Relaxed structures from a DFT study of interstitial N at the perfect 60° dislocation in Si (Fd-3m)

They can include metastable forms and reference structures, such as a clean host or a free molecule. Learned potentials proposed many of the starting structures, and made any amorphous part.

The defect in the dipole's cell (NSi576, charge -1), relaxed in r2SCAN:
577
Lattice="18.2425 -18.9558 -1.0481 21.6862 18.9558 0.6063 0 0 15.3992" pbc="T T T"
Si 23.916 -0.398 -0.208
Si 26.081 0.447 -0.203
Si 17.628 -2.757 -0.06
Si 19.826 -16.199 0.026
Si 22.109 -15.402 0.034
Si 15.477 -3.59 0.011
Si 22.108 -3.556 -0.034
Si 24.318 -2.745 -0.015
Si 15.497 -15.415 0.095
Si 22.275 -13.034 0.08
Si 24.548 -12.274 0.117
Si 17.854 -12.24 0.104
Si 17.896 -9.88 0.117
Si 24.592 -9.88 0.112
Si 20.105 -9.079 0.09
Si 20.051 -6.716 0.056
Si 26.837 -6.657 0.122
Si 15.641 -5.941 0.094
Si 22.261 -5.922 0.051
Si 29.086 -3.307 0.143
Si 15.651 -13.064 0.155
Si 13.542 -9.134 0.189
Si 26.846 -9.081 0.168
Si 13.498 -6.818 0.156
Si 29.086 -5.761 0.188
Si 11.289 -3.175 0.151
Si 10.884 -0.925 0.338
Si 11.341 -9.861 0.361
Si 31.505 -2.597 0.353
Si 9.121 -6.143 0.488
Si 38.799 -0.422 0.544
Si 6.907 -6.789 0.605
Si 9.134 -3.856 0.594
Si 32.254 -0.298 0.605
Si 34.536 0.418 0.6
Si 4.976 -2.748 0.763
Si 34.97 2.756 0.76
Si 33.029 6.793 0.911
Si 5.421 -0.412 0.978
Si 7.697 0.309 1.046
Si 1.143 0.414 0.994
Si 30.794 3.888 0.964
Si 30.809 6.164 1.036
Si 8.397 2.616 1.139
Si 28.6 9.86 1.136
Si 29.232 0.716 1.191
Si 28.715 2.965 1.23
Si 10.842 3.286 1.343
Si 10.842 5.739 1.297
Si 26.482 6.748 1.264
Si 13.084 9.057 1.311
Si 26.417 9.082 1.272
Si 24.295 13.063 1.347
Si 24.49 3.568 1.441
Si 17.682 5.912 1.423
Si 24.318 5.92 1.371
Si 13.096 6.631 1.357
Si 19.894 6.709 1.418
Si 19.836 9.074 1.395
Si 15.335 9.874 1.363
Si 22.048 9.875 1.368
Si 22.087 12.236 1.396
Si 15.37 12.275 1.357
Si 17.646 13.032 1.414
Si 24.442 15.416 1.424
Si 15.629 2.726 1.49
Si 22.334 2.742 1.514
Si 17.838 3.547 1.503
Si 17.796 15.404 1.463
Si 20.092 16.194 1.483
Si 13.976 -0.455 1.675
Si 20.564 -0.411 1.706
Si 16.116 0.389 1.658
Si 22.75 0.399 1.696
Si 27.263 -0.29 1.777
Si 18.757 -3.563 1.881
Si 25.545 -3.508 1.942
Si 14.373 -2.803 1.93
Si 20.941 -2.759 1.866
Si 16.536 -16.229 1.994
Si 18.768 -15.393 1.965
Si 18.938 -13.034 2.017
Si 21.174 -12.235 2.008
Si 21.222 -9.868 2.014
Si 16.8 -9.088 2.047
Si 23.458 -9.082 2.027
Si 16.739 -6.736 2.019
Si 23.419 -6.703 1.988
Si 18.923 -5.923 1.972
Si 25.651 -5.89 2.023
Si 27.777 -2.619 2.005
Si 14.589 -12.246 2.086
Si 14.617 -9.911 2.108
Si 27.974 -9.926 2.111
Si 30.225 -6.625 2.133
Si 12.43 -6.179 2.133
Si 12.358 -3.897 2.056
Si 32.51 -5.873 2.239
Si 10.233 -9.15 2.32
Si 32.628 -3.483 2.27
Si 10.224 -6.852 2.377
Si 34.975 -2.747 2.362
Si 31.217 0.707 2.431
Si 35.534 -0.424 2.502
Si 37.789 0.389 2.494
Si 5.857 -5.966 2.554
Si 8.112 -2.951 2.555
Si 5.924 -3.637 2.656
Si 33.983 3.632 2.702
Si 10.836 -0.89 2.784
Si 31.786 2.949 2.796
Si 34.073 5.96 2.797
Si 2.183 -0.4 2.919
Si 8.555 -0.668 2.968
Si 4.469 0.405 2.95
Si 4.953 2.741 3.006
Si 29.711 6.853 2.993
Si 29.691 9.15 3.048
Si 7.298 3.463 3.067
Si 7.421 5.854 3.098
Si 27.683 3.662 3.233
Si 27.567 5.999 3.19
Si 9.71 6.595 3.199
Si 11.962 9.899 3.219
Si 25.32 9.909 3.193
Si 25.341 12.243 3.249
Si 12.152 2.624 3.323
Si 14.29 5.875 3.302
Si 21.018 5.916 3.346
Si 16.524 6.695 3.334
Si 23.206 6.721 3.296
Si 16.478 9.076 3.298
Si 23.14 9.077 3.284
Si 18.718 9.864 3.32
Si 18.76 12.234 3.335
Si 21.002 13.03 3.333
Si 19.004 2.749 3.446
Si 25.578 2.781 3.388
Si 14.401 3.493 3.38
Si 21.19 3.555 3.421
Si 21.168 15.392 3.397
Si 23.415 16.219 3.378
Si 12.689 0.306 3.504
Si 17.232 -0.42 3.622
Si 19.4 0.402 3.605
Si 23.915 -0.399 3.665
Si 26.078 0.464 3.655
Si 22.106 -3.557 3.813
Si 17.634 -2.763 3.795
Si 24.319 -2.745 3.829
Si 19.827 -16.198 3.879
Si 15.482 -15.425 3.926
Si 22.106 -15.395 3.885
Si 22.276 -13.03 3.93
Si 17.848 -12.247 3.95
Si 20.102 -9.083 3.936
Si 20.048 -6.719 3.901
Si 15.639 -5.95 3.948
Si 22.26 -5.924 3.898
Si 15.487 -3.596 3.855
Si 11.212 -2.99 3.865
Si 15.64 -13.07 3.989
Si 24.547 -12.268 3.965
Si 17.891 -9.887 3.965
Si 24.593 -9.876 3.96
Si 26.849 -9.08 4.017
Si 26.838 -6.655 3.969
Si 29.09 -5.768 4.03
Si 29.079 -3.32 3.976
Si 13.545 -9.172 4.065
Si 13.51 -6.862 4.058
Si 11.34 -9.894 4.208
Si 31.513 -2.643 4.192
Si 9.129 -6.09 4.329
Si 32.148 -0.326 4.278
Si 9.127 -3.792 4.42
Si 38.809 -0.431 4.406
Si 34.451 0.407 4.395
Si 6.913 -6.748 4.454
Si 4.995 -2.749 4.631
Si 34.946 2.741 4.59
Si 1.131 0.416 4.844
Si 30.816 3.802 4.776
Si 33.023 6.755 4.752
Si 5.513 -0.424 4.877
Si 30.81 6.097 4.868
Si 7.862 0.288 4.987
Si 8.428 2.622 5.001
Si 28.595 9.901 4.992
Si 26.436 6.841 5.076
Si 26.396 9.154 5.103
Si 28.716 2.985 5.223
Si 10.857 3.294 5.202
Si 10.848 5.743 5.151
Si 24.304 5.938 5.22
Si 13.1 6.631 5.208
Si 13.088 9.055 5.162
Si 19.834 9.077 5.248
Si 15.343 9.857 5.219
Si 22.049 9.877 5.22
Si 15.385 12.249 5.217
Si 24.3 13.055 5.204
Si 15.62 2.726 5.337
Si 24.46 3.582 5.297
Si 17.68 5.91 5.273
Si 19.894 6.709 5.271
Si 22.085 12.241 5.251
Si 17.657 13.019 5.269
Si 17.82 15.385 5.326
Si 24.451 15.413 5.29
Si 20.102 16.187 5.339
Si 22.31 2.752 5.36
Si 17.837 3.542 5.353
Si 13.848 -0.499 5.497
Si 20.546 -0.413 5.549
Si 16.017 0.378 5.492
Si 22.707 0.406 5.53
Si 27.225 -0.336 5.638
Si 18.758 -3.57 5.733
Si 20.938 -2.761 5.714
Si 16.517 -16.23 5.836
Si 18.756 -15.401 5.814
Si 23.412 -6.709 5.836
Si 18.927 -5.928 5.821
Si 12.287 -3.73 5.817
Si 25.532 -3.515 5.788
Si 14.376 -2.807 5.767
Si 27.777 -2.649 5.845
Si 18.93 -13.04 5.866
Si 14.598 -12.271 5.937
Si 21.168 -12.241 5.858
Si 21.216 -9.873 5.863
Si 16.801 -9.092 5.896
Si 23.454 -9.088 5.876
Si 16.744 -6.738 5.868
Si 12.383 -6.055 5.947
Si 25.645 -5.897 5.871
Si 14.63 -9.945 5.966
Si 27.973 -9.926 5.961
Si 30.223 -6.627 5.98
Si 32.511 -5.889 6.086
Si 32.631 -3.505 6.117
Si 10.24 -9.138 6.154
Si 10.217 -6.836 6.213
Si 34.969 -2.759 6.208
Si 31.37 0.654 6.212
Si 35.478 -0.426 6.318
Si 37.753 0.389 6.329
Si 29.077 0.889 6.286
Si 5.872 -5.952 6.414
Si 8.175 -2.947 6.429
Si 5.969 -3.623 6.522
Si 31.816 2.936 6.637
Si 34.004 3.626 6.551
Si 34.078 5.954 6.644
Si 2.134 -0.396 6.769
Si 4.412 0.415 6.771
Si 29.714 6.85 6.816
Si 8.76 -0.724 6.925
Si 4.945 2.744 6.852
Si 7.294 3.475 6.91
Si 7.418 5.861 6.944
Si 29.702 9.151 6.88
Si 27.567 3.903 7.025
Si 27.503 6.182 7.012
Si 9.708 6.598 7.048
Si 23.142 9.082 7.138
Si 11.96 9.896 7.068
Si 25.327 9.906 7.065
Si 25.354 12.244 7.11
Si 12.156 2.592 7.181
Si 25.566 2.789 7.224
Si 14.399 3.481 7.233
Si 14.288 5.865 7.154
Si 21.021 5.916 7.201
Si 16.523 6.685 7.188
Si 23.207 6.727 7.154
Si 16.48 9.066 7.155
Si 18.716 9.864 7.177
Si 18.755 12.236 7.201
Si 20.996 13.031 7.191
Si 23.395 16.219 7.231
Si 19.005 2.75 7.3
Si 21.192 3.555 7.28
Si 21.152 15.395 7.264
Si 17.222 -0.416 7.444
Si 12.754 0.279 7.427
Si 19.397 0.402 7.447
Si 23.816 -0.404 7.496
Si 25.956 0.433 7.474
Si 17.626 -2.758 7.639
Si 19.81 -16.205 7.734
Si 22.099 -15.407 7.738
Si 22.254 -5.927 7.747
Si 15.476 -3.592 7.71
Si 22.098 -3.562 7.66
Si 24.303 -2.742 7.673
Si 15.487 -15.43 7.784
Si 15.641 -13.078 7.848
Si 22.271 -13.038 7.781
Si 24.545 -12.277 7.817
Si 17.845 -12.248 7.8
Si 17.889 -9.888 7.814
Si 24.59 -9.883 7.811
Si 20.099 -9.085 7.787
Si 20.044 -6.722 7.753
Si 26.833 -6.66 7.817
Si 15.64 -5.945 7.792
Si 29.076 -3.321 7.825
Si 11.291 -3.172 7.85
Si 13.542 -9.142 7.883
Si 26.845 -9.085 7.866
Si 13.498 -6.824 7.852
Si 29.084 -5.774 7.878
Si 11.344 -9.872 8.05
Si 31.513 -2.661 8.026
Si 10.887 -0.923 8.035
Si 32.222 -0.364 8.085
Si 9.123 -6.136 8.188
Si 6.908 -6.779 8.307
Si 9.136 -3.851 8.293
Si 38.716 -0.41 8.295
Si 34.475 0.397 8.267
Si 34.957 2.732 8.442
Si 4.976 -2.747 8.467
Si 30.817 3.838 8.599
Si 33.034 6.779 8.589
Si 5.423 -0.413 8.683
Si 7.699 0.309 8.747
Si 1.093 0.411 8.72
Si 28.99 0.951 8.691
Si 30.823 6.128 8.7
Si 8.398 2.615 8.84
Si 28.597 9.872 8.84
Si 28.636 3.201 8.92
Si 10.843 3.284 9.043
Si 10.842 5.736 8.996
Si 26.443 6.824 8.996
Si 13.086 9.049 9.01
Si 26.397 9.139 8.988
Si 17.683 5.913 9.127
Si 24.306 5.932 9.078
Si 13.097 6.626 9.056
Si 19.896 6.709 9.123
Si 19.836 9.074 9.099
Si 15.342 9.855 9.072
Si 22.049 9.876 9.073
Si 15.377 12.248 9.074
Si 22.087 12.236 9.101
Si 17.643 13.036 9.132
Si 24.297 13.056 9.053
Si 24.444 15.411 9.129
Si 15.63 2.726 9.191
Si 22.322 2.748 9.222
Si 17.839 3.547 9.206
Si 24.476 3.577 9.154
Si 17.781 15.414 9.207
Si 20.075 16.198 9.206
Si 13.977 -0.454 9.377
Si 20.544 -0.41 9.419
Si 27.189 -0.293 9.42
Si 16.118 0.389 9.363
Si 22.722 0.405 9.418
Si 18.755 -3.565 9.58
Si 25.527 -3.504 9.628
Si 14.375 -2.803 9.63
Si 20.94 -2.759 9.566
Si 16.497 -16.231 9.705
Si 18.742 -15.399 9.667
Si 18.926 -13.038 9.716
Si 21.165 -12.24 9.706
Si 21.216 -9.872 9.711
Si 16.795 -9.094 9.745
Si 23.453 -9.086 9.725
Si 16.736 -6.74 9.717
Si 23.411 -6.705 9.683
Si 18.92 -5.926 9.67
Si 25.643 -5.893 9.716
Si 27.761 -2.624 9.678
Si 14.578 -12.261 9.78
Si 14.61 -9.922 9.804
Si 27.966 -9.937 9.809
Si 30.207 -6.647 9.828
Si 12.434 -6.18 9.829
Si 12.36 -3.898 9.753
Si 31.061 0.716 9.766
Si 32.49 -5.894 9.94
Si 10.241 -9.151 10.011
Si 32.569 -3.509 9.986
Si 10.228 -6.853 10.072
Si 34.9 -2.733 10.096
Si 37.631 0.402 10.244
Si 5.859 -5.965 10.258
Si 8.116 -2.95 10.255
Si 35.275 -0.376 10.305
Si 5.929 -3.638 10.357
Si 33.968 3.599 10.385
Si 10.841 -0.893 10.481
Si 31.772 2.881 10.453
Si 34.058 5.937 10.482
Si 2.174 -0.402 10.62
Si 8.561 -0.669 10.667
Si 4.464 0.403 10.65
Si 4.948 2.738 10.707
Si 29.734 6.839 10.67
Si 29.703 9.139 10.734
Si 7.296 3.459 10.767
Si 7.417 5.848 10.798
Si 27.669 3.751 10.948
Si 27.562 6.066 10.895
Si 9.706 6.587 10.897
Si 11.955 9.883 10.915
Si 25.318 9.917 10.924
Si 12.152 2.623 11.023
Si 14.289 5.874 11.003
Si 16.524 6.692 11.041
Si 23.204 6.723 11.007
Si 16.479 9.072 11.009
Si 23.14 9.077 10.99
Si 18.718 9.862 11.025
Si 18.76 12.233 11.045
Si 25.342 12.247 10.964
Si 21.002 13.03 11.038
Si 25.594 2.791 11.09
Si 14.401 3.492 11.081
Si 21.19 3.555 11.132
Si 21.018 5.915 11.053
Si 21.167 15.393 11.106
Si 23.416 16.216 11.083
Si 12.69 0.306 11.205
Si 19.005 2.749 11.152
Si 17.232 -0.419 11.33
Si 19.399 0.403 11.32
Si 23.943 -0.386 11.362
Si 26.119 0.476 11.368
Si 22.111 -3.551 11.511
Si 17.636 -2.762 11.497
Si 24.325 -2.738 11.531
Si 19.815 -16.199 11.575
Si 15.48 -15.39 11.639
Si 22.097 -15.399 11.582
Si 22.266 -13.036 11.628
Si 17.85 -12.235 11.649
Si 20.105 -9.077 11.635
Si 20.051 -6.713 11.6
Si 15.642 -5.948 11.647
Si 22.264 -5.919 11.597
Si 15.489 -3.595 11.555
Si 11.215 -2.993 11.564
Si 15.642 -13.044 11.694
Si 24.537 -12.28 11.663
Si 17.895 -9.877 11.664
Si 24.578 -9.893 11.659
Si 26.829 -9.108 11.715
Si 26.801 -6.698 11.665
Si 29.033 -5.838 11.721
Si 28.974 -3.429 11.663
Si 13.55 -9.169 11.763
Si 13.513 -6.86 11.756
Si 31.302 -2.73 11.839
Si 31.161 -0.379 11.781
Si 11.346 -9.891 11.901
Si 9.133 -6.095 12.027
Si 9.13 -3.796 12.119
Si 38.77 -0.422 12.093
Si 6.919 -6.759 12.15
Si 5.002 -2.75 12.33
Si 34.254 0.545 12.294
Si 34.943 2.816 12.321
Si 33.04 6.76 12.444
Si 1.107 0.419 12.53
Si 30.873 3.798 12.452
Si 30.833 6.092 12.549
Si 5.524 -0.425 12.57
Si 7.87 0.288 12.684
N 32.533 0.345 12.653
Si 8.431 2.622 12.7
Si 28.605 9.888 12.686
Si 28.812 2.883 12.777
Si 26.459 6.818 12.82
Si 26.409 9.137 12.825
Si 10.857 3.294 12.902
Si 10.847 5.742 12.851
Si 24.317 5.933 12.923
Si 13.098 6.632 12.908
Si 13.084 9.056 12.864
Si 19.836 9.072 12.949
Si 15.336 9.866 12.924
Si 22.05 9.874 12.923
Si 15.371 12.263 12.925
Si 24.302 13.056 12.913
Si 15.618 2.725 13.039
Si 24.477 3.578 13.004
Si 17.679 5.908 12.978
Si 19.893 6.706 12.975
Si 22.089 12.236 12.951
Si 17.645 13.027 12.97
Si 17.797 15.397 13.028
Si 24.459 15.412 12.99
Si 20.085 16.192 13.037
Si 22.326 2.75 13.066
Si 17.835 3.54 13.057
Si 13.845 -0.501 13.199
Si 16.013 0.377 13.196
Si 22.751 0.408 13.244
Si 29.465 0.642 13.19
Si 20.578 -0.408 13.255
Si 27.348 -0.327 13.346
Si 18.767 -3.562 13.434
Si 20.95 -2.756 13.417
Si 16.515 -16.218 13.54
Si 18.756 -15.395 13.513
Si 23.411 -6.708 13.538
Si 18.936 -5.918 13.522
Si 12.285 -3.733 13.518
Si 25.53 -3.518 13.496
Si 14.375 -2.81 13.468
Si 18.93 -13.035 13.566
Si 14.624 -12.229 13.647
Si 21.168 -12.238 13.558
Si 21.216 -9.87 13.563
Si 16.815 -9.072 13.598
Si 23.453 -9.088 13.577
Si 16.753 -6.723 13.569
Si 12.382 -6.059 13.647
Si 25.643 -5.902 13.573
Si 27.772 -2.666 13.562
Si 14.645 -9.913 13.67
Si 27.97 -9.926 13.661
Si 30.209 -6.621 13.682
Si 32.487 -5.83 13.776
Si 32.568 -3.418 13.795
Si 10.24 -9.149 13.853
Si 10.216 -6.844 13.913
Si 34.94 -2.722 13.893
Si 35.483 -0.396 14.031
Si 37.757 0.4 14.028
Si 5.877 -5.959 14.111
Si 8.177 -2.95 14.128
Si 31.642 0.858 14.126
Si 5.972 -3.629 14.22
Si 34.047 3.725 14.288
Si 2.15 -0.394 14.44
Si 31.848 3.126 14.424
Si 34.105 6.028 14.362
Si 4.423 0.416 14.456
Si 4.948 2.745 14.546
Si 29.733 6.827 14.51
Si 8.76 -0.726 14.624
Si 7.296 3.476 14.607
Si 7.417 5.861 14.643
Si 29.703 9.132 14.575
Si 27.691 3.7 14.698
Si 27.568 6.022 14.697
Si 9.707 6.599 14.748
Si 23.147 9.077 14.838
Si 11.958 9.901 14.769
Si 25.334 9.896 14.774
Si 25.36 12.237 14.815
Si 12.154 2.592 14.881
Si 25.604 2.773 14.917
Si 14.396 3.482 14.933
Si 14.285 5.867 14.855
Si 21.025 5.912 14.901
Si 16.519 6.688 14.889
Si 23.213 6.722 14.853
Si 16.476 9.07 14.854
Si 18.714 9.861 14.872
Si 18.755 12.231 14.889
Si 20.997 13.028 14.883
Si 21.16 15.39 14.946
Si 23.4 16.223 14.921
Si 19.009 2.748 14.999
Si 21.196 3.551 14.98
Si 17.228 -0.415 15.142
Si 12.749 0.278 15.128
Si 19.407 0.401 15.143
